Relaxed crystal structures

Ti6Ni16Si7 (Fm-3m), relaxed in PBEsol:
{"group": "Fm-3m", "cell": {"a": 11.06}, "sites": [["Ti", "24e", 0.298, 0, 0], ["Ni", "32f", 0.1178, 0.1178, 0.1178], ["Ni", "32f", 0.334, 0.334, 0.334], ["Si", "4a", 0, 0, 0], ["Si", "24d", 0, 0.25, 0.25]]}

Sc3Zn (Pm-3m), relaxed in r2SCAN:
{"group": "Pm-3m", "cell": {"a": 4.393}, "sites": [["Sc", "3c", 0, 0.5, 0.5], ["Zn", "1a", 0, 0, 0]]}
